Relaxed structures from a DFT study of Me2O adsorbed on hydroxylated α-Al2O3(0001), with 15.3 bridging OH per nm²

They can include metastable forms and reference structures, such as a clean host or a free molecule. Learned potentials proposed many of the starting structures, and made any amorphous part.

The free adsorbate (C2H6O), relaxed in r2SCAN+rVV10:
9
C2H6O
C 1.157 -0.069 0.121
O 0.023 -0.769 -0.336
C -1.154 -0.016 -0.158
H 1.292 0.873 -0.427
H 2.023 -0.707 -0.047
H 1.08 0.16 1.192
H -1.325 0.213 0.902
H -1.983 -0.614 -0.532
H -1.112 0.929 -0.715

A slab (Al49C2H27O85), relaxed in r2SCAN+rVV10 with the first 35 atoms held:
163
Lattice="12.5758 0 0 -6.2879 10.891 0 0 0 28" pbc="T T F"
Al 0.001 0 5
Al 8.085 1.556 5
Al 3.594 3.112 5
Al -0.897 4.668 5
Al 7.187 6.224 5
Al 2.696 7.78 5
Al -1.796 9.335 5
O 11.002 0.59 5.137
O 1.299 1.069 5.137
O 3.871 1.453 5.137
O 6.511 2.146 5.137
O 9.383 2.625 5.137
O -0.621 3.009 5.137
O 2.019 3.702 5.137
O 4.892 4.181 5.137
O 7.464 4.565 5.137
O -2.472 5.258 5.137
O 0.401 5.737 5.137
O 2.972 6.121 5.137
O 5.612 6.814 5.137
O -4.091 7.293 5.137
O -1.519 7.677 5.137
O 1.121 8.369 5.137
O 3.994 8.848 5.137
O 6.565 9.233 5.137
O -3.37 9.925 5.137
O -0.498 10.404 5.137
O 2.074 10.789 5.137
Al 5.391 1.038 6.002
Al 0.899 2.594 6.002
Al 8.984 4.149 6.002
Al 4.492 5.705 6.002
Al 0.001 7.261 6.002
Al -4.49 8.817 6.002
Al 3.594 10.373 6.002
Al 2.696 0.519 6.281
Al 10.78 2.075 6.281
Al 6.289 3.631 6.281
Al 1.797 5.187 6.281
Al -2.694 6.742 6.281
Al 5.39 8.298 6.282
Al 0.899 9.854 6.281
O 4.276 0.065 7.281
O 6.789 0.559 7.278
O 9.598 0.933 7.279
O -0.216 1.62 7.28
O 2.298 2.114 7.278
O 5.107 2.489 7.279
O 7.868 3.177 7.281
O 10.382 3.671 7.278
O 0.615 4.044 7.278
O 3.377 4.733 7.28
O 5.891 5.227 7.278
O 8.699 5.601 7.279
O -1.116 6.289 7.279
O 1.399 6.783 7.277
O 4.208 7.156 7.28
O 6.97 7.845 7.281
O -3.092 8.339 7.279
O -0.284 8.713 7.278
O 2.479 9.401 7.281
O 4.992 9.894 7.279
O -4.775 10.268 7.28
Al 8.087 1.554 8.15
Al 3.594 3.11 8.15
Al -0.896 4.667 8.151
Al 7.187 6.222 8.15
Al 2.695 7.778 8.155
Al -1.795 9.334 8.15
Al -6.287 10.89 8.151
Al 5.388 1.038 8.611
Al 0.896 2.595 8.611
Al 8.981 4.151 8.611
Al 4.486 5.707 8.613
Al -0.001 7.261 8.61
Al -4.494 8.818 8.612
Al 3.591 10.371 8.612
O 8.361 0.121 9.464
O 11.186 0.477 9.47
O 1.112 0.966 9.467
O 3.871 1.676 9.464
O 6.695 2.033 9.468
O 9.196 2.521 9.466
O -0.626 3.229 9.46
O 2.205 3.587 9.466
O 4.708 4.076 9.464
O 7.463 4.789 9.464
O -2.29 5.144 9.471
O 0.209 5.63 9.457
O 2.967 6.342 9.465
O 5.796 6.701 9.469
O 8.299 7.189 9.467
O -1.52 7.9 9.464
O 1.304 8.259 9.464
O 3.806 8.743 9.469
O 6.564 9.456 9.466
O -3.187 9.814 9.469
O -0.684 10.3 9.466
Al 2.696 0.519 10.384
Al 10.78 2.074 10.384
Al 6.291 3.63 10.383
Al 1.79 5.181 10.394
Al -2.692 6.74 10.384
Al 5.388 8.297 10.389
Al 0.901 9.85 10.384
Al 12.554 0.022 10.723
Al 8.063 1.575 10.721
Al 3.574 3.135 10.72
Al -0.914 4.685 10.722
Al 7.164 6.245 10.721
Al 2.668 7.79 10.73
Al -1.819 9.356 10.72
O 6.942 0.441 11.613
H 4.826 0.599 11.646
O 9.605 1.1 11.568
O -0.421 1.545 11.63
O 2.456 1.999 11.618
H 0.326 2.17 11.647
O 5.117 2.653 11.566
O 7.664 3.097 11.63
O -2.042 3.555 11.615
O 0.62 4.21 11.562
O 3.175 4.653 11.623
O 6.046 5.109 11.614
H 3.913 5.285 11.642
O 8.706 5.769 11.571
O -1.315 6.213 11.628
O 1.527 6.668 11.586
H -0.555 6.821 11.626
O 4.215 7.319 11.567
O 6.765 7.766 11.63
O -2.941 8.222 11.612
H 7.516 8.382 11.649
O -0.279 8.883 11.571
O 2.271 9.317 11.631
O 5.142 9.78 11.613
H 3.029 9.927 11.65
O -4.767 10.436 11.57
O -2.217 10.878 11.63
H 8.419 3.709 11.651
H 7.354 0.148 12.429
H 2.88 1.693 12.424
H -1.619 3.256 12.424
H 6.46 4.815 12.428
H -2.527 7.933 12.429
H 5.54 9.487 12.436
H 9.769 1.371 12.471
H 5.296 2.916 12.468
H 0.806 4.515 12.461
H 8.86 6.054 12.471
H 1.761 6.398 12.479
H 4.372 7.561 12.479
H -0.114 9.162 12.471
H -4.603 10.708 12.472
H 2.965 4.178 14.089
O 1.212 5.17 14.128
H -0.663 5.925 14.195
H 1.597 3.216 14.709
C 2.072 4.205 14.711
H -0.518 4.272 14.839
C -0.039 5.258 14.787
H 2.324 4.481 15.742
H 0.082 5.645 15.806

A slab (Al49C2H27O85), relaxed in r2SCAN+rVV10 with the first 35 atoms held:
163
Lattice="12.5758 0 0 -6.2879 10.891 0 0 0 28" pbc="T T F"
Al 0.001 0 5
Al 8.085 1.556 5
Al 3.594 3.112 5
Al -0.897 4.668 5
Al 7.187 6.224 5
Al 2.696 7.78 5
Al -1.796 9.335 5
O 11.002 0.59 5.137
O 1.299 1.069 5.137
O 3.871 1.453 5.137
O 6.511 2.146 5.137
O 9.383 2.625 5.137
O -0.621 3.009 5.137
O 2.019 3.702 5.137
O 4.892 4.181 5.137
O 7.464 4.565 5.137
O -2.472 5.258 5.137
O 0.401 5.737 5.137
O 2.972 6.121 5.137
O 5.612 6.814 5.137
O -4.091 7.293 5.137
O -1.519 7.677 5.137
O 1.121 8.369 5.137
O 3.994 8.848 5.137
O 6.565 9.233 5.137
O -3.37 9.925 5.137
O -0.498 10.404 5.137
O 2.074 10.789 5.137
Al 5.391 1.038 6.002
Al 0.899 2.594 6.002
Al 8.984 4.149 6.002
Al 4.492 5.705 6.002
Al 0.001 7.261 6.002
Al -4.49 8.817 6.002
Al 3.594 10.373 6.002
Al 2.696 0.519 6.28
Al 10.78 2.075 6.281
Al 6.289 3.631 6.281
Al 1.797 5.187 6.281
Al -2.694 6.742 6.28
Al 5.39 8.298 6.282
Al 0.899 9.854 6.281
O 4.275 0.066 7.281
O 6.789 0.559 7.278
O 9.598 0.933 7.279
O -0.216 1.62 7.28
O 2.298 2.114 7.277
O 5.107 2.489 7.279
O 7.868 3.177 7.281
O 10.381 3.671 7.278
O 0.615 4.044 7.277
O 3.377 4.733 7.28
O 5.891 5.227 7.278
O 8.699 5.601 7.279
O -1.116 6.289 7.279
O 1.399 6.783 7.277
O 4.208 7.156 7.28
O 6.97 7.845 7.281
O -3.092 8.339 7.279
O -0.284 8.713 7.278
O 2.479 9.401 7.281
O 4.992 9.894 7.279
O -4.774 10.268 7.28
Al -1.795 9.334 8.15
Al 8.087 1.554 8.15
Al 3.594 3.11 8.15
Al -0.896 4.667 8.151
Al 7.187 6.222 8.15
Al 2.695 7.778 8.155
Al -6.287 10.89 8.151
Al 5.388 1.038 8.611
Al 0.896 2.595 8.611
Al 8.982 4.151 8.611
Al 4.486 5.707 8.613
Al -0.001 7.261 8.61
Al -4.494 8.818 8.611
Al 3.591 10.371 8.612
O 8.361 0.121 9.464
O 11.186 0.477 9.47
O 1.113 0.966 9.467
O 3.871 1.676 9.464
O 6.695 2.033 9.468
O 9.196 2.521 9.466
O -0.626 3.229 9.459
O 2.206 3.587 9.466
O 4.708 4.076 9.465
O 7.463 4.789 9.464
O -2.29 5.144 9.471
O 0.209 5.629 9.456
O 2.967 6.342 9.465
O 5.796 6.701 9.469
O 8.299 7.189 9.467
O -1.52 7.9 9.464
O 1.304 8.259 9.465
O 3.806 8.743 9.469
O 6.564 9.456 9.466
O -3.187 9.814 9.469
O -0.684 10.3 9.466
Al 2.697 0.52 10.384
Al 10.78 2.074 10.383
Al 6.291 3.63 10.383
Al 1.79 5.181 10.394
Al -2.692 6.74 10.384
Al 5.388 8.297 10.388
Al 0.901 9.85 10.384
Al 12.554 0.022 10.723
Al 8.063 1.575 10.721
Al 3.574 3.135 10.72
Al -0.913 4.684 10.722
Al 7.164 6.245 10.721
Al 2.668 7.789 10.731
Al -1.819 9.356 10.72
O 6.942 0.442 11.614
H 4.826 0.599 11.645
O 9.605 1.1 11.568
O -0.42 1.546 11.63
O 2.457 1.999 11.618
H 0.326 2.17 11.647
O 5.116 2.654 11.566
O 7.664 3.097 11.63
O -2.041 3.555 11.616
O 0.621 4.209 11.56
O 3.175 4.654 11.624
O 6.046 5.109 11.615
H 3.912 5.286 11.642
O 8.706 5.77 11.572
O -1.315 6.213 11.629
O 1.526 6.668 11.584
H -0.553 6.82 11.624
O 4.216 7.319 11.567
O 6.765 7.766 11.631
O -2.941 8.222 11.612
H 7.517 8.382 11.649
O -0.279 8.883 11.572
O 2.271 9.317 11.631
O 5.143 9.78 11.613
H 3.029 9.927 11.649
O -4.767 10.437 11.57
O -2.217 10.878 11.63
H 8.419 3.709 11.651
H 7.355 0.148 12.429
H 2.881 1.693 12.424
H -1.617 3.256 12.424
H 6.463 4.815 12.428
H -2.526 7.933 12.428
H 5.542 9.486 12.435
H 9.769 1.373 12.47
H 5.295 2.918 12.468
H 0.814 4.501 12.462
H 8.858 6.059 12.471
H 1.748 6.397 12.48
H 4.373 7.562 12.478
H -0.116 9.166 12.471
H -4.604 10.71 12.472
H 2.996 4.251 14.112
O 1.204 5.171 14.119
H -0.701 5.85 14.149
C 2.103 4.264 14.734
H 1.668 3.258 14.769
C -0.055 5.229 14.769
H -0.491 4.226 14.853
H 2.344 4.588 15.753
H 0.044 5.657 15.773

A slab (Al49C2H27O85), relaxed in r2SCAN+rVV10 with the first 35 atoms held:
163
Lattice="12.5758 0 0 -6.2879 10.891 0 0 0 28" pbc="T T F"
Al 0.001 0 5
Al 8.085 1.556 5
Al 3.594 3.112 5
Al -0.897 4.668 5
Al 7.187 6.224 5
Al 2.696 7.78 5
Al -1.796 9.335 5
O 11.002 0.59 5.137
O 1.299 1.069 5.137
O 3.871 1.453 5.137
O 6.511 2.146 5.137
O 9.383 2.625 5.137
O -0.621 3.009 5.137
O 2.019 3.702 5.137
O 4.892 4.181 5.137
O 7.464 4.565 5.137
O -2.472 5.258 5.137
O 0.401 5.737 5.137
O 2.972 6.121 5.137
O 5.612 6.814 5.137
O -4.091 7.293 5.137
O -1.519 7.677 5.137
O 1.121 8.369 5.137
O 3.994 8.848 5.137
O 6.565 9.233 5.137
O -3.37 9.925 5.137
O -0.498 10.404 5.137
O 2.074 10.789 5.137
Al 5.391 1.038 6.002
Al 0.899 2.594 6.002
Al 8.984 4.149 6.002
Al 4.492 5.705 6.002
Al 0.001 7.261 6.002
Al -4.49 8.817 6.002
Al 3.594 10.373 6.002
Al 2.696 0.519 6.281
Al 10.78 2.075 6.281
Al 6.289 3.631 6.281
Al 1.797 5.187 6.281
Al -2.694 6.742 6.28
Al 5.39 8.298 6.282
Al 0.899 9.854 6.281
O 4.275 0.066 7.281
O 6.789 0.559 7.278
O 9.599 0.933 7.279
O -0.216 1.621 7.28
O 2.298 2.114 7.278
O 5.107 2.489 7.279
O 7.868 3.177 7.281
O 10.381 3.672 7.278
O 0.615 4.044 7.278
O 3.377 4.733 7.28
O 5.891 5.227 7.278
O 8.699 5.601 7.279
O -1.116 6.289 7.279
O 1.399 6.783 7.277
O 4.208 7.156 7.28
O 6.97 7.845 7.281
O -3.092 8.339 7.279
O -0.284 8.713 7.278
O 2.479 9.401 7.281
O 4.992 9.894 7.279
O -4.774 10.268 7.28
Al -1.794 9.334 8.15
Al 0.001 -0.001 8.151
Al 8.087 1.554 8.15
Al 3.594 3.111 8.15
Al -0.896 4.667 8.151
Al 7.187 6.222 8.15
Al 2.695 7.778 8.155
Al 5.388 1.039 8.61
Al 0.896 2.595 8.612
Al 8.982 4.151 8.611
Al 4.486 5.707 8.613
Al -0.001 7.261 8.611
Al -4.494 8.818 8.611
Al 3.591 10.371 8.612
O 8.361 0.121 9.464
O 11.186 0.478 9.47
O 1.112 0.966 9.467
O 3.871 1.677 9.464
O 6.695 2.034 9.468
O 9.196 2.521 9.466
O -0.625 3.23 9.46
O 2.204 3.588 9.468
O 4.708 4.076 9.465
O 7.463 4.789 9.464
O -2.29 5.145 9.471
O 0.209 5.629 9.457
O 2.967 6.343 9.465
O 5.796 6.701 9.469
O 8.299 7.189 9.467
O -1.52 7.901 9.464
O 1.304 8.26 9.464
O 3.806 8.743 9.469
O 6.564 9.457 9.466
O -3.187 9.814 9.469
O -0.684 10.301 9.466
Al 2.696 0.52 10.384
Al 10.78 2.075 10.384
Al 6.291 3.631 10.383
Al 1.79 5.182 10.396
Al -2.692 6.74 10.384
Al 5.388 8.297 10.388
Al 0.901 9.851 10.384
Al 12.554 0.023 10.723
Al 8.063 1.576 10.721
Al 3.574 3.135 10.72
Al -0.914 4.685 10.722
Al 7.164 6.245 10.721
Al 2.668 7.79 10.73
Al -1.819 9.357 10.72
O 6.943 0.442 11.614
H 4.825 0.6 11.645
O 9.604 1.1 11.568
O -0.421 1.546 11.63
O 2.456 1.999 11.618
H 0.325 2.17 11.65
O 5.117 2.654 11.566
O 7.664 3.097 11.63
O -2.042 3.555 11.616
O 0.619 4.212 11.567
O 3.175 4.653 11.625
O 6.046 5.109 11.614
H 3.912 5.286 11.644
O 8.707 5.769 11.571
O -1.315 6.214 11.629
O 1.527 6.669 11.583
H -0.553 6.821 11.622
O 4.216 7.32 11.566
O 6.765 7.766 11.631
O -2.941 8.223 11.612
H 7.517 8.382 11.649
O -0.28 8.884 11.573
O 2.272 9.318 11.631
O 5.143 9.78 11.613
H 3.029 9.928 11.649
O -4.768 10.437 11.57
O -2.217 10.878 11.63
H 8.419 3.709 11.65
H 7.359 0.148 12.428
H 2.878 1.694 12.425
H -1.619 3.258 12.425
H 6.462 4.815 12.428
H -2.527 7.933 12.428
H 5.542 9.486 12.435
H 9.77 1.373 12.47
H 5.296 2.917 12.468
H 0.796 4.517 12.467
H 8.861 6.053 12.472
H 1.753 6.397 12.478
H 4.374 7.561 12.478
H -0.119 9.175 12.47
H -4.605 10.711 12.472
H 2.947 4.192 14.081
O 1.245 5.264 14.104
H -0.568 6.153 14.197
C 2.113 4.356 14.761
C 0.06 5.532 14.834
H 1.6 3.405 14.954
H -0.472 4.6 15.065
H 2.464 4.774 15.712
H 0.289 6.051 15.773

A slab (Al49C2H27O85), relaxed in r2SCAN+rVV10 with the first 35 atoms held:
163
Lattice="12.5758 0 0 -6.2879 10.891 0 0 0 28" pbc="T T F"
Al 0.001 0 5
Al 8.085 1.556 5
Al 3.594 3.112 5
Al -0.897 4.668 5
Al 7.187 6.224 5
Al 2.696 7.78 5
Al -1.796 9.335 5
O 11.002 0.59 5.137
O 1.299 1.069 5.137
O 3.871 1.453 5.137
O 6.511 2.146 5.137
O 9.383 2.625 5.137
O -0.621 3.009 5.137
O 2.019 3.702 5.137
O 4.892 4.181 5.137
O 7.464 4.565 5.137
O -2.472 5.258 5.137
O 0.401 5.737 5.137
O 2.972 6.121 5.137
O 5.612 6.814 5.137
O -4.091 7.293 5.137
O -1.519 7.677 5.137
O 1.121 8.369 5.137
O 3.994 8.848 5.137
O 6.565 9.233 5.137
O -3.37 9.925 5.137
O -0.498 10.404 5.137
O 2.074 10.789 5.137
Al 5.391 1.038 6.002
Al 0.899 2.594 6.002
Al 8.984 4.149 6.002
Al 4.492 5.705 6.002
Al 0.001 7.261 6.002
Al -4.49 8.817 6.002
Al 3.594 10.373 6.002
Al 2.696 0.519 6.281
Al 10.78 2.075 6.281
Al 6.289 3.631 6.281
Al 1.797 5.187 6.281
Al -2.694 6.742 6.28
Al 5.39 8.298 6.282
Al 0.899 9.854 6.281
O 4.276 0.066 7.281
O 6.789 0.559 7.278
O 9.599 0.933 7.279
O -0.216 1.62 7.28
O 2.298 2.114 7.278
O 5.107 2.489 7.279
O 7.868 3.177 7.281
O 10.381 3.672 7.278
O 0.615 4.044 7.278
O 3.377 4.733 7.28
O 5.891 5.227 7.278
O 8.699 5.601 7.279
O -1.116 6.289 7.279
O 1.399 6.783 7.277
O 4.208 7.156 7.28
O 6.97 7.845 7.281
O -3.092 8.339 7.279
O -0.284 8.713 7.278
O 2.479 9.401 7.281
O 4.992 9.894 7.279
O -4.774 10.268 7.28
Al -1.794 9.334 8.15
Al 8.087 1.554 8.15
Al 3.594 3.111 8.15
Al -0.896 4.667 8.151
Al 7.187 6.222 8.15
Al 2.695 7.778 8.155
Al -6.287 10.89 8.151
Al 5.388 1.039 8.611
Al 0.896 2.595 8.611
Al 8.982 4.151 8.611
Al 4.486 5.707 8.613
Al -0.001 7.261 8.611
Al -4.494 8.818 8.611
Al 3.591 10.371 8.612
O 8.361 0.121 9.464
O 11.186 0.478 9.47
O 1.113 0.966 9.467
O 3.871 1.676 9.464
O 6.696 2.034 9.468
O 9.196 2.521 9.466
O -0.625 3.23 9.46
O 2.205 3.587 9.466
O 4.708 4.076 9.465
O 7.463 4.789 9.464
O -2.29 5.144 9.471
O 0.209 5.629 9.457
O 2.967 6.343 9.465
O 5.796 6.701 9.469
O 8.299 7.189 9.467
O -1.52 7.901 9.464
O 1.304 8.26 9.465
O 3.806 8.743 9.469
O 6.564 9.457 9.466
O -3.187 9.814 9.469
O -0.684 10.301 9.466
Al 2.697 0.52 10.384
Al 10.78 2.075 10.384
Al 6.291 3.63 10.383
Al 1.79 5.181 10.394
Al -2.692 6.74 10.384
Al 5.389 8.297 10.388
Al 0.901 9.851 10.384
Al 12.554 0.022 10.723
Al 8.063 1.575 10.721
Al 3.574 3.135 10.72
Al -0.913 4.685 10.722
Al 7.165 6.245 10.721
Al 2.668 7.79 10.731
Al -1.819 9.357 10.72
O 6.942 0.442 11.614
H 4.826 0.6 11.646
O 9.605 1.1 11.568
O -0.42 1.546 11.63
O 2.456 1.999 11.618
H 0.326 2.17 11.648
O 5.117 2.654 11.566
O 7.664 3.097 11.63
O -2.041 3.555 11.616
O 0.621 4.21 11.563
O 3.175 4.654 11.624
O 6.046 5.109 11.614
H 3.913 5.286 11.642
O 8.706 5.769 11.572
O -1.315 6.213 11.629
O 1.527 6.668 11.585
H -0.553 6.821 11.624
O 4.216 7.319 11.566
O 6.765 7.766 11.631
O -2.941 8.223 11.612
H 7.517 8.382 11.649
O -0.279 8.883 11.572
O 2.272 9.318 11.631
O 5.143 9.78 11.613
H 3.029 9.928 11.649
O -4.767 10.437 11.57
O -2.217 10.878 11.63
H 8.419 3.709 11.651
H 7.355 0.149 12.429
H 2.88 1.694 12.424
H -1.618 3.257 12.424
H 6.463 4.815 12.428
H -2.527 7.933 12.428
H 5.541 9.487 12.435
H 9.769 1.373 12.47
H 5.296 2.918 12.468
H 0.81 4.508 12.463
H 8.859 6.056 12.471
H 1.754 6.396 12.479
H 4.374 7.561 12.478
H -0.116 9.166 12.471
H -4.604 10.71 12.472
H 2.988 4.227 14.102
O 1.221 5.194 14.12
H -0.661 5.933 14.174
C 2.105 4.273 14.737
H 1.645 3.279 14.795
C -0.024 5.299 14.789
H -0.492 4.311 14.891
H 2.369 4.606 15.747
H 0.105 5.734 15.787

A slab (Al49C2H27O85), relaxed in r2SCAN+rVV10 with the first 35 atoms held:
163
Lattice="12.5758 0 0 -6.2879 10.891 0 0 0 28" pbc="T T F"
Al 0.001 0 5
Al 8.085 1.556 5
Al 3.594 3.112 5
Al -0.897 4.668 5
Al 7.187 6.224 5
Al 2.696 7.78 5
Al -1.796 9.335 5
O 11.002 0.59 5.137
O 1.299 1.069 5.137
O 3.871 1.453 5.137
O 6.511 2.146 5.137
O 9.383 2.625 5.137
O -0.621 3.009 5.137
O 2.019 3.702 5.137
O 4.892 4.181 5.137
O 7.464 4.565 5.137
O -2.472 5.258 5.137
O 0.401 5.737 5.137
O 2.972 6.121 5.137
O 5.612 6.814 5.137
O -4.091 7.293 5.137
O -1.519 7.677 5.137
O 1.121 8.369 5.137
O 3.994 8.848 5.137
O 6.565 9.233 5.137
O -3.37 9.925 5.137
O -0.498 10.404 5.137
O 2.074 10.789 5.137
Al 5.391 1.038 6.002
Al 0.899 2.594 6.002
Al 8.984 4.149 6.002
Al 4.492 5.705 6.002
Al 0.001 7.261 6.002
Al -4.49 8.817 6.002
Al 3.594 10.373 6.002
Al 2.696 0.519 6.281
Al 10.78 2.075 6.281
Al 6.289 3.631 6.281
Al 1.797 5.187 6.281
Al -2.694 6.742 6.281
Al 5.39 8.298 6.281
Al 0.899 9.854 6.281
O 4.275 0.065 7.281
O 6.789 0.559 7.279
O 9.598 0.933 7.279
O -0.216 1.621 7.28
O 2.297 2.115 7.277
O 5.107 2.489 7.279
O 7.868 3.177 7.281
O 10.382 3.671 7.278
O 0.615 4.045 7.279
O 3.377 4.733 7.28
O 5.891 5.227 7.278
O 8.699 5.6 7.279
O -1.115 6.289 7.281
O 1.399 6.783 7.278
O 4.208 7.156 7.279
O 6.97 7.845 7.281
O -3.092 8.338 7.278
O -0.283 8.713 7.279
O 2.478 9.401 7.28
O 4.992 9.894 7.278
O -4.775 10.268 7.279
Al 3.594 3.111 8.149
Al 8.086 1.554 8.151
Al -0.897 4.666 8.151
Al 7.187 6.222 8.151
Al 2.696 7.778 8.151
Al -1.796 9.334 8.151
Al -6.287 10.89 8.151
Al 5.387 1.038 8.611
Al 0.895 2.594 8.611
Al 8.98 4.15 8.612
Al 4.489 5.707 8.611
Al -0.003 7.261 8.612
Al -4.494 8.817 8.612
Al 3.591 10.373 8.611
O 8.36 0.121 9.463
O 11.185 0.478 9.467
O 1.111 0.964 9.465
O 3.868 1.676 9.462
O 6.693 2.032 9.471
O 9.196 2.52 9.466
O -0.623 3.233 9.463
O 2.202 3.59 9.466
O 4.705 4.077 9.464
O 7.461 4.788 9.464
O -2.289 5.146 9.468
O 0.213 5.632 9.466
O 2.97 6.344 9.464
O 5.796 6.701 9.468
O 8.298 7.188 9.467
O -1.521 7.901 9.464
O 1.304 8.257 9.468
O 3.807 8.743 9.466
O 6.563 9.456 9.464
O -3.187 9.813 9.468
O -0.684 10.301 9.468
Al 2.694 0.517 10.385
Al 10.781 2.074 10.387
Al 6.288 3.629 10.386
Al 1.797 5.185 10.388
Al -2.694 6.742 10.387
Al 5.391 8.296 10.388
Al 0.9 9.852 10.386
Al 12.553 0.02 10.722
Al 8.064 1.576 10.722
Al 3.57 3.132 10.718
Al -0.921 4.688 10.723
Al 7.164 6.244 10.723
Al 2.673 7.798 10.722
Al -1.818 9.356 10.722
O 6.947 0.442 11.621
H 4.816 0.608 11.639
O 9.605 1.1 11.567
O -0.423 1.542 11.627
O 2.445 1.999 11.607
H 0.33 2.156 11.649
O 5.111 2.657 11.565
O 7.665 3.099 11.626
O -2.046 3.556 11.609
H 8.418 3.714 11.645
O 0.621 4.211 11.567
O 3.171 4.652 11.629
O 6.039 5.11 11.611
H 3.923 5.268 11.649
O 8.705 5.767 11.569
O -1.321 6.21 11.628
O 1.547 6.666 11.609
O 4.214 7.321 11.568
O 6.763 7.765 11.629
O -2.942 8.224 11.611
O -0.277 8.881 11.569
O 2.274 9.32 11.627
O 5.139 9.778 11.609
H 3.03 9.931 11.646
O -4.769 10.435 11.568
O -2.22 10.879 11.627
H -0.568 6.824 11.65
H 7.515 8.38 11.651
H 7.376 0.136 12.425
H 2.841 1.715 12.434
H -1.654 3.272 12.438
H 6.433 4.826 12.439
H 1.937 6.385 12.44
H -2.546 7.938 12.437
H 5.53 9.496 12.439
H 9.777 1.35 12.474
H 5.253 2.944 12.467
H 0.79 4.462 12.474
H 8.873 6.026 12.474
H 4.382 7.577 12.474
H -0.11 9.141 12.475
H -4.605 10.697 12.473
H 5.488 0.932 13.833
H 6.753 2.966 14.073
H 3.998 1.735 14.384
H 5.248 3.808 14.571
C 4.913 1.22 14.722
C 6.103 3.209 14.927
H 4.628 0.329 15.278
O 5.662 2.043 15.587
H 6.664 3.801 15.648
